Relaxed structures from a DFT study of one Co atom on free-standing graphene with a four-atom hole (one C and its three neighbours) whose 6 rim atoms each carry one H

They can include metastable forms and reference structures, such as a clean host or a free molecule. Learned potentials proposed many of the starting structures, and made any amorphous part.

A slab (C68CoH6, net moment 1 μB), relaxed in r2SCAN+rVV10:
75
Lattice="14.7285 0 0 -7.3642 12.7552 0 0 0 14" pbc="T T F"
H -6.171 11.43 5.37
C 8.58 10.454 5.827
H 6.119 11.564 5.791
C 7.344 9.824 6.071
C 6.12 10.522 6.083
C -4.928 9.883 6.216
C 7.353 8.452 6.423
C -3.695 10.623 6.401
C 8.584 7.768 6.508
C 9.811 8.479 6.463
C -2.466 9.919 6.525
C 4.924 9.922 6.505
C -3.69 7.787 6.627
C 6.126 7.778 6.595
C -2.46 8.497 6.621
C 4.906 8.497 6.634
C -1.231 10.626 6.612
C -3.685 12.034 6.6
C -1.226 12.042 6.599
C -2.453 12.746 6.614
C 7.364 0 6.66
C 4.922 1.417 6.688
C 7.361 1.417 6.695
H 0.386 1.614 6.658
C 6.14 2.127 6.698
C 6.128 3.543 6.735
C 7.352 4.25 6.736
C 7.353 5.663 6.7
C 6.126 6.37 6.704
C 8.582 6.364 6.658
C 0 9.922 6.705
C 1.229 10.633 6.744
C 1.227 12.052 6.729
C 2.501 1.444 6.798
C 8.574 2.13 6.779
C 3.724 2.153 6.76
C 8.576 3.545 6.781
C 3.683 3.559 6.833
C 4.905 4.26 6.787
C 9.797 4.26 6.842
C 4.902 5.674 6.792
C 9.806 5.667 6.755
C 3.677 6.383 6.842
C 11.036 6.377 6.767
C -1.234 7.794 6.773
C 1.224 7.8 6.832
C 3.682 7.799 6.775
C -0.003 8.505 6.771
C 2.455 8.51 6.775
C 2.471 9.934 6.758
C 3.703 10.646 6.756
H -5.824 12.305 6.831
C 2.504 0.028 6.858
C 9.806 0.01 6.866
C 9.792 1.425 6.901
C -2.471 5.674 6.92
C 2.447 5.677 6.938
C -1.239 6.382 6.93
C 1.217 6.381 6.942
C 1.27 2.128 7.01
C 11.012 3.56 7.013
C 2.443 4.263 6.963
C -0.012 5.667 7.042
C 3.683 12.067 7.007
C 10.985 2.152 7.093
C 1.216 3.553 7.088
C 12.24 4.267 7.087
C -0.016 4.252 7.208
C 12.156 0.048 7.443
C -1.282 3.555 7.364
C 12.159 1.457 7.463
C 13.319 2.209 7.727
H 5.695 12.285 7.739
H -0.581 1.685 8.173
Co 1.992 1.062 8.63

A slab (C68CoH6, net moment 3 μB), relaxed in r2SCAN+rVV10:
75
Lattice="14.7285 0 0 -7.3642 12.7552 0 0 0 14" pbc="T T F"
H -6.329 11.187 5.687
H -5.49 12.641 5.684
C 2.535 0.117 6.504
H 0.437 1.715 6.496
C 8.529 10.501 6.509
H 6.098 11.519 6.506
C -4.915 9.871 6.746
C -3.642 12.076 6.742
C 1.325 2.223 6.844
C -3.664 10.619 6.762
C 2.517 1.515 6.861
C 7.31 9.818 6.868
C 6.101 10.496 6.853
C 4.933 0.011 7.098
C 9.82 8.477 7.102
C -2.444 9.914 7.053
C 3.713 2.16 7.225
C -3.682 7.787 7.23
C -2.45 8.502 7.198
C 7.35 8.46 7.232
C -1.224 10.625 7.198
C -1.221 12.05 7.228
C 4.928 1.426 7.25
C 1.242 3.553 7.28
C 8.593 7.775 7.256
C 4.908 9.903 7.289
C 7.364 0.002 7.392
C 6.14 2.127 7.426
C 3.692 3.557 7.423
C 2.463 4.26 7.445
C 8.592 6.374 7.429
C 11.044 6.376 7.392
C -1.226 7.793 7.353
C 6.13 7.779 7.43
C 0 8.503 7.388
C 0.002 9.92 7.354
C 7.362 1.417 7.459
C 6.137 3.545 7.519
C 0 4.239 7.501
C 4.916 4.257 7.535
C -2.457 5.667 7.472
C -0.001 5.655 7.496
C 2.455 5.673 7.549
C 7.362 5.667 7.522
C 9.818 5.67 7.46
C -1.229 6.375 7.457
C 1.228 6.376 7.498
C 6.135 6.369 7.538
C 1.229 7.793 7.472
C 2.456 8.503 7.501
C 4.906 8.491 7.451
C 2.466 9.929 7.502
C 1.228 10.632 7.46
C 3.693 10.635 7.509
C 1.228 12.049 7.474
C 9.809 0.005 7.604
C 9.802 1.424 7.635
C 8.58 2.13 7.558
C 8.586 3.546 7.563
C 11.032 3.554 7.634
C 7.36 4.254 7.551
C 9.809 4.259 7.558
C 12.264 4.257 7.601
C 4.91 5.668 7.584
C 3.681 6.378 7.589
C 3.679 7.792 7.552
C 11.01 2.146 7.725
C -1.237 3.532 7.706
C 3.686 12.06 7.712
Co -5.242 11.532 7.936
C 12.192 0.045 8.042
C 12.221 1.448 7.972
C 13.421 2.174 8.037
H -0.409 1.638 8.31
H 5.74 12.29 8.316

A slab (C68CoH6, net moment 3 μB), relaxed in r2SCAN+rVV10:
75
Lattice="14.7285 0 0 -7.3642 12.7552 0 0 0 14" pbc="T T F"
H -6.187 11.411 5.308
C 8.566 10.442 5.78
H 6.108 11.554 5.76
C 7.331 9.814 6.035
C 6.108 10.512 6.05
C -4.94 9.872 6.17
C 7.343 8.442 6.387
C 9.8 8.469 6.422
C -3.71 10.613 6.353
C 8.574 7.758 6.469
C -2.481 9.91 6.488
C 4.913 9.912 6.473
C -3.698 12.033 6.518
C -2.464 12.741 6.549
C 4.91 1.41 6.619
H 0.375 1.584 6.59
C 6.129 2.119 6.646
C 8.572 6.354 6.618
C -3.701 7.777 6.586
C 6.116 7.768 6.558
C -2.473 8.488 6.582
C 4.896 8.487 6.598
C -1.245 10.617 6.573
C -1.238 12.034 6.556
C -0.012 12.746 6.623
C 2.492 0.034 6.726
C 2.487 1.439 6.678
C 7.35 1.408 6.655
C 3.71 2.144 6.668
C 8.564 2.12 6.74
C 6.119 3.534 6.682
C 8.567 3.535 6.739
C 7.343 4.241 6.691
C 4.897 4.25 6.727
C 4.893 5.663 6.741
C 7.344 5.653 6.658
C 9.796 5.657 6.712
C 6.117 6.359 6.662
C 11.025 6.366 6.722
C -1.247 7.783 6.729
C 3.671 7.788 6.733
C -0.016 8.495 6.729
C 2.443 8.498 6.735
C -0.013 9.912 6.669
C 2.459 9.924 6.724
C 1.217 10.623 6.711
C 3.691 10.635 6.725
C 1.215 12.041 6.697
C 3.674 3.549 6.754
C 9.788 4.249 6.798
C 3.667 6.372 6.791
C 1.213 7.788 6.784
H -5.832 12.304 6.771
C 2.431 12.754 6.834
C 9.782 1.414 6.865
C 1.27 2.124 6.858
C 2.436 4.251 6.883
C -2.481 5.662 6.867
C 2.438 5.665 6.875
C -1.25 6.37 6.877
C 1.207 6.368 6.881
C 10.977 2.14 7.048
C 1.209 3.536 6.984
C 11.003 3.548 6.964
C 12.232 4.254 7.03
C -0.022 5.652 6.978
C 3.672 12.056 6.976
C -0.027 4.237 7.132
C -1.288 3.542 7.299
C 12.148 0.037 7.406
C 12.154 1.445 7.416
C 13.314 2.198 7.676
H 5.685 12.274 7.71
H -0.594 1.683 8.153
Co 1.846 0.988 8.692

A slab (C68CoH6, net moment 3 μB), relaxed in r2SCAN+rVV10:
75
Lattice="14.7285 0 0 -7.3642 12.7552 0 0 0 14" pbc="T T F"
H -6.158 11.414 5.286
H 0.679 1.947 5.623
C 8.6 10.433 5.734
H 6.146 11.532 5.667
C 7.368 9.799 5.983
C 6.144 10.492 5.985
C -4.913 9.875 6.13
C -3.68 10.62 6.318
C 7.372 8.434 6.363
C 9.827 8.471 6.402
C -2.454 9.924 6.449
C 4.953 9.907 6.412
C 6.142 7.762 6.546
C 8.603 7.756 6.465
C -2.443 8.502 6.539
C -1.213 10.63 6.541
C -3.676 12.037 6.487
C -2.439 12.747 6.547
C 4.918 1.407 6.647
C 8.6 6.352 6.644
C -3.674 7.788 6.563
C 4.927 8.483 6.567
C 0.02 9.927 6.62
C -1.207 12.045 6.551
C 0.023 12.754 6.636
C 2.514 0.034 6.668
Co -0.412 0.97 6.715
C 2.476 1.405 6.677
C 7.375 1.411 6.698
C 1.182 2.093 6.65
C 3.695 2.125 6.684
C 6.146 2.115 6.696
C 6.136 3.529 6.735
C 7.365 4.237 6.747
C 7.367 5.648 6.695
C 9.823 5.665 6.745
C -3.676 6.381 6.719
C 6.138 6.351 6.679
C -1.219 7.808 6.675
C 1.245 7.807 6.728
C 3.697 7.789 6.703
C 0.017 8.512 6.669
C 2.477 8.512 6.682
C 2.497 9.939 6.658
C 1.257 10.637 6.662
C 3.734 10.651 6.65
C 1.257 12.051 6.682
C 9.851 0.002 6.816
C 8.598 2.122 6.789
C 3.679 3.534 6.759
C 8.594 3.535 6.8
C 4.904 4.237 6.756
C -2.45 5.688 6.848
C 4.91 5.655 6.757
C -1.223 6.394 6.826
C 1.235 6.386 6.833
C 3.685 6.371 6.784
C 9.827 1.422 6.879
C 1.204 3.536 6.918
C 2.433 4.238 6.866
C 9.819 4.253 6.854
C 0.002 5.686 6.917
C 2.451 5.665 6.86
C 3.731 12.059 6.89
H -5.783 12.273 6.855
C 11.033 3.562 7.013
C 11.022 2.155 7.055
C -2.455 4.282 7.05
C -0.008 4.268 7.071
C 12.248 0.065 7.311
C -1.253 3.605 7.279
C 12.208 1.459 7.417
H 5.727 12.263 7.744
C 13.407 2.224 7.75
H -0.83 2.034 8.714

A slab (C68CoH6, net moment 3 μB), relaxed in r2SCAN+rVV10:
75
Lattice="14.7285 0 0 -7.3642 12.7552 0 0 0 14" pbc="T T F"
H 5.988 11.32 5.406
H -6.156 11.426 5.454
C 8.592 10.457 5.935
C 7.379 9.843 6.225
C -4.898 9.886 6.314
C 6.132 10.584 6.254
C -3.681 10.623 6.489
C -4.891 8.485 6.572
C 7.38 8.475 6.601
C -2.457 9.923 6.632
C -3.677 12.061 6.636
C 4.935 0.01 6.681
H 0.434 1.584 6.704
C -3.666 7.788 6.728
C 8.611 7.781 6.653
C -2.442 8.499 6.722
C 4.917 9.925 6.688
C -1.219 10.628 6.714
C -1.21 12.049 6.697
C 7.382 0.001 6.776
C 2.538 0.059 6.821
C 4.949 1.426 6.789
C 7.387 1.421 6.825
C 6.173 2.134 6.828
C 8.611 6.374 6.8
C 6.154 7.795 6.761
C 4.92 8.517 6.8
C 0.002 9.919 6.81
C 1.239 12.044 6.847
C 2.528 1.451 6.864
C 8.611 2.13 6.915
C 1.33 2.159 6.902
C 3.747 2.156 6.867
C 8.61 3.55 6.914
C 3.716 3.564 6.949
C 6.163 3.553 6.878
C 4.941 4.271 6.923
C 7.386 4.26 6.881
C 4.932 5.683 6.937
C 7.384 5.675 6.851
C 9.835 5.671 6.875
C -3.667 6.377 6.87
C 6.157 6.388 6.86
C -1.218 7.792 6.863
C 1.235 7.789 6.933
C 3.695 7.805 6.927
C 0.009 8.5 6.867
C 2.466 8.503 6.907
C 2.465 9.923 6.891
C 1.235 10.629 6.858
C 3.699 10.639 6.916
Co 6.527 12.35 6.879
C 9.823 1.424 7.038
C 9.83 4.259 6.958
C -2.444 5.672 7.005
C 2.474 5.676 7.043
C -1.217 6.376 7.002
C 1.238 6.374 7.02
C 3.701 6.387 6.982
H -5.774 12.328 7.013
C 2.463 12.748 7.009
C 1.252 3.531 7.087
C 11.047 3.554 7.106
C 2.484 4.26 7.052
C 0.008 5.653 7.09
C 11.026 2.144 7.187
C 0.003 4.241 7.229
C -2.453 4.261 7.169
C 3.669 12.043 7.16
C -1.241 3.555 7.411
C 12.203 1.461 7.587
C 12.202 0.002 7.659
C 13.363 2.193 7.808
H -0.534 1.708 8.307
H 5.244 12.322 8.594

A slab (C68CoH6, net moment 1 μB), relaxed in r2SCAN+rVV10:
75
Lattice="14.7285 0 0 -7.3642 12.7552 0 0 0 14" pbc="T T F"
H -6.355 11.185 5.681
H -5.515 12.64 5.681
C 2.509 0.115 6.503
H 0.409 1.711 6.506
C 8.504 10.498 6.503
H 6.072 11.519 6.505
C -4.941 9.868 6.74
C -3.668 12.073 6.74
C 6.076 10.494 6.85
C -3.69 10.616 6.758
C 2.49 1.512 6.864
C 1.298 2.22 6.851
C 7.284 9.816 6.863
C -2.469 9.911 7.05
C 4.907 0.009 7.095
C 9.795 8.475 7.095
C 4.902 1.423 7.248
C 3.687 2.157 7.225
C -3.708 7.785 7.225
C 8.567 7.772 7.247
C -2.475 8.499 7.195
C 7.324 8.457 7.224
C -1.249 10.623 7.195
C -1.247 12.047 7.225
C 1.215 3.549 7.286
C 4.883 9.901 7.285
C 7.338 -0.001 7.388
C 6.114 2.124 7.421
C 3.666 3.553 7.423
C 2.438 4.257 7.447
C 8.566 6.371 7.421
C 11.018 6.374 7.388
C -1.252 7.79 7.352
C 6.104 7.777 7.423
C -0.025 8.5 7.387
C 4.88 8.489 7.446
C -0.024 9.917 7.352
C 7.337 1.414 7.454
C 6.111 3.542 7.514
C -0.026 4.236 7.508
C 4.89 4.255 7.531
C 7.335 4.251 7.543
C -2.483 5.664 7.471
C -0.027 5.652 7.5
C 2.43 5.67 7.549
C 7.337 5.665 7.513
C 9.792 5.667 7.454
C -1.255 6.373 7.458
C 1.203 6.374 7.5
C 6.109 6.366 7.531
C 1.203 7.791 7.472
C 3.653 7.789 7.549
C 2.43 8.5 7.499
C 2.44 9.926 7.499
C 1.202 10.629 7.458
C 3.667 10.633 7.507
C 1.202 12.047 7.47
C 9.783 0.003 7.601
C 9.776 1.421 7.632
C 8.554 2.128 7.553
C 8.56 3.543 7.556
C 11.006 3.551 7.632
C 9.783 4.256 7.553
C 12.238 4.254 7.602
C 4.885 5.665 7.579
C 3.655 6.375 7.586
C 10.985 2.143 7.724
C -1.263 3.53 7.711
C 3.66 12.057 7.71
Co -5.271 11.528 7.932
C 12.166 0.042 8.043
C 12.194 1.445 7.974
C 13.395 2.171 8.044
H -0.436 1.636 8.319
H 5.713 12.288 8.318

A slab (C68CoH6, net moment 3 μB), relaxed in r2SCAN+rVV10:
75
Lattice="14.7285 0 0 -7.3642 12.7552 0 0 0 14" pbc="T T F"
H -6.121 11.433 5.199
H 6.171 11.527 5.525
C 8.626 10.441 5.623
C 7.393 9.796 5.834
C 6.166 10.486 5.82
C -4.882 9.862 6.006
C 7.401 8.422 6.183
C -4.871 8.453 6.236
C 4.97 9.887 6.232
C -3.657 10.599 6.205
C 6.174 7.747 6.35
C 8.633 7.739 6.281
C -2.428 9.897 6.313
C -3.645 7.763 6.394
C -2.416 8.474 6.385
C 4.953 8.465 6.372
C -1.189 10.604 6.389
C -3.652 12.027 6.387
C -1.184 12.022 6.392
C -2.408 12.732 6.408
C 4.965 1.392 6.509
C 7.408 1.391 6.519
C 6.187 2.1 6.527
C 7.401 5.635 6.505
C 6.175 6.339 6.483
C 8.63 6.338 6.454
C -3.646 6.353 6.54
C -1.189 7.772 6.511
C 3.726 7.767 6.509
C 0.041 8.479 6.503
C 2.501 8.479 6.498
C 0.041 9.897 6.455
C 2.516 9.906 6.482
C 1.274 10.606 6.489
C 3.747 10.618 6.476
C 1.272 12.02 6.505
C 0.045 12.729 6.461
C 2.552 0.011 6.614
C 2.537 1.409 6.642
H 0.432 1.535 6.601
C 3.757 2.116 6.593
C 8.625 2.1 6.613
C 3.732 3.525 6.638
C 6.178 3.516 6.559
C 8.624 3.517 6.631
C 4.955 4.23 6.588
C 7.401 4.223 6.565
C 4.951 5.641 6.569
C 9.853 5.642 6.567
C 3.723 6.351 6.595
C 1.27 7.768 6.552
C 2.495 12.728 6.645
C 9.843 1.388 6.715
C 1.333 2.114 6.707
C 2.501 4.227 6.733
C 9.838 4.237 6.702
C 2.497 5.643 6.684
C -2.419 5.66 6.67
C 1.265 6.349 6.66
C -1.189 6.358 6.657
C 3.736 12.031 6.738
C 1.273 3.5 6.822
C 0.034 5.633 6.756
H -5.744 12.267 6.821
C 11.043 2.102 6.915
C 11.058 3.535 6.886
C 0.03 4.221 6.937
C -2.425 4.252 6.865
C 12.237 0.008 7.152
C 12.232 1.393 7.239
C -1.214 3.544 7.15
H 5.772 12.233 7.436
C 13.335 2.214 7.719
H -0.543 1.71 8.147
Co 12.045 3.301 8.801

A slab (C68CoH6, net moment 3 μB), relaxed in r2SCAN+rVV10:
75
Lattice="14.7285 0 0 -7.3642 12.7552 0 0 0 14" pbc="T T F"
H 0.708 2.043 5.403
H -5.603 12.345 5.698
C 2.599 0.069 6.192
C 2.54 1.438 6.416
C 1.272 2.163 6.351
C -3.649 12.036 6.587
C 3.72 2.117 6.811
C 1.239 3.537 6.848
C -3.677 10.616 6.769
C -2.432 12.733 6.829
C 4.932 1.395 6.892
C 9.826 8.459 6.948
C -4.918 9.891 6.914
C -2.457 9.906 6.91
C 6.151 2.097 7.039
C 3.698 3.521 6.96
C 2.456 4.232 6.991
C 11.059 6.342 7.018
C -3.672 7.76 6.957
C -2.448 8.48 6.981
C -1.218 10.606 6.998
H 6.215 11.577 7.001
C -1.216 12.02 6.995
Co 0.041 0.913 7.099
C 7.371 1.387 7.123
C 6.145 3.509 7.082
C 8.598 3.508 7.147
C 0.014 4.217 7.098
C 4.914 4.218 7.081
C 7.372 4.214 7.116
C 9.829 4.214 7.139
C -2.441 5.638 7.075
C 0.01 5.643 7.119
C 7.372 5.626 7.119
C 9.831 5.628 7.061
C 8.606 6.325 7.075
C -1.219 6.353 7.099
C 1.237 6.355 7.147
C 8.607 7.74 7.051
C -1.223 7.776 7.07
C 7.373 8.418 7.136
C 0.008 8.482 7.136
C 7.372 9.826 7.144
C 0.008 9.898 7.139
C 8.586 10.511 7.104
C 0.007 12.727 7.13
C 8.591 2.096 7.199
C 11.049 3.513 7.242
C -2.437 4.222 7.204
C 2.458 5.644 7.152
C 4.913 5.632 7.171
C 3.688 6.346 7.223
C 6.139 6.327 7.17
C 6.138 7.741 7.212
C 1.238 7.778 7.194
C 6.162 10.512 7.189
C 9.809 1.393 7.349
C -1.218 3.522 7.324
C 3.689 7.762 7.305
C 2.464 8.482 7.288
C 4.919 8.461 7.321
C 1.232 10.605 7.279
H -6.193 11.573 7.303
C 1.228 12.02 7.272
C 11.024 2.113 7.404
C 2.472 9.907 7.37
C 4.933 9.894 7.369
C 2.444 12.734 7.43
C 3.692 10.617 7.514
C 3.661 12.04 7.69
C 12.209 1.431 7.786
C 13.47 2.145 7.763
C 12.137 0.072 8.074
H -0.539 1.89 8.597
H 5.621 12.362 8.559

A slab (C68H6), relaxed in r2SCAN+rVV10:
74
Lattice="14.7285 0 0 -7.3642 12.7552 0 0 0 14" pbc="T T F"
H -5.642 12.357 5.625
H 0.407 1.653 6.02
C 2.589 0.077 6.056
C 2.525 1.465 6.283
C 1.311 2.178 6.299
C -3.661 12.064 6.431
C 3.724 2.146 6.611
C -3.684 10.636 6.631
C 4.93 0.004 6.653
C 4.934 1.422 6.687
C 1.237 3.517 6.71
C 6.149 2.125 6.829
C 3.696 3.546 6.774
C 2.463 4.244 6.823
C -3.68 7.782 6.818
C -2.455 8.498 6.836
C 9.821 8.486 6.817
C -4.919 9.915 6.794
C -2.461 9.923 6.755
C -1.224 10.625 6.829
C -1.221 12.044 6.816
C 7.366 1.414 6.925
C 6.142 3.54 6.871
C 4.918 4.249 6.876
C 7.365 4.246 6.915
C -2.455 5.655 6.947
C 7.365 5.658 6.926
C 9.82 5.657 6.902
C 8.595 6.359 6.904
C 11.048 6.365 6.878
C -1.227 7.784 6.919
C 8.598 7.77 6.899
H 6.205 11.609 6.853
C 0.001 12.752 6.94
C 8.582 2.125 7.016
C 8.588 3.539 6.963
C 0 4.214 6.966
C 9.812 4.248 6.975
C 0.001 5.636 6.964
C 2.457 5.654 6.959
C 4.91 5.658 6.966
C -1.227 6.362 6.958
C 1.229 6.362 6.967
C 3.682 6.365 7.018
C 6.135 6.359 6.969
C 1.23 7.784 7.014
C 6.132 7.771 7.018
C 0.001 8.495 6.968
C 7.366 8.45 6.971
C 0.001 9.916 6.965
C 7.368 9.859 7.001
C 6.154 10.549 7.026
C 8.583 10.547 6.993
C 11.033 3.546 7.101
C 12.265 4.244 7.078
C 3.682 7.782 7.103
C 2.457 8.498 7.1
C 4.909 8.487 7.121
C 1.225 10.626 7.097
C 1.223 12.045 7.085
C 9.797 0.006 7.249
C 9.795 1.423 7.187
C -1.239 3.519 7.218
C 2.463 9.924 7.187
C 4.922 9.916 7.182
H -6.187 11.602 7.203
C 11.003 2.147 7.277
C 3.684 10.637 7.329
C 3.654 12.069 7.513
C 12.193 1.474 7.649
C 13.408 2.186 7.647
C 12.122 0.091 7.905
H -0.422 1.667 7.953
H 5.609 12.381 8.375
